Relaxed point defects in GdLaAl2O6 (R32)

Each is one defect in a periodic cell, named by the atoms that it adds and removes. Nearby atoms may have rearranged, and its site needn't be the most stable one. Unless it was free, the lattice is the bulk crystal's, which may come from another functional.

One interstitial H atom (Al2GdHLaO6, net moment 8 μB), relaxed in r2SCAN with the lattice free:
11
Lattice="-2.7139 1.5478 4.4183 -2.6946 -1.5513 -4.4052 -0.0125 -3.1191 4.419" pbc="T T T"
O -2.666 -3.09 -2.065
Al -2.682 -1.47 -1.055
O -1.608 -2.371 0.203
H -1.199 -0.205 1.234
O -3.947 -3.703 2.126
La -2.735 -1.483 2.211
O -3.906 0.779 2.42
Gd -5.232 -2.991 4.204
O -1.6 -0.551 4.304
O -2.884 -2.982 4.389
Al -2.775 -1.435 5.504
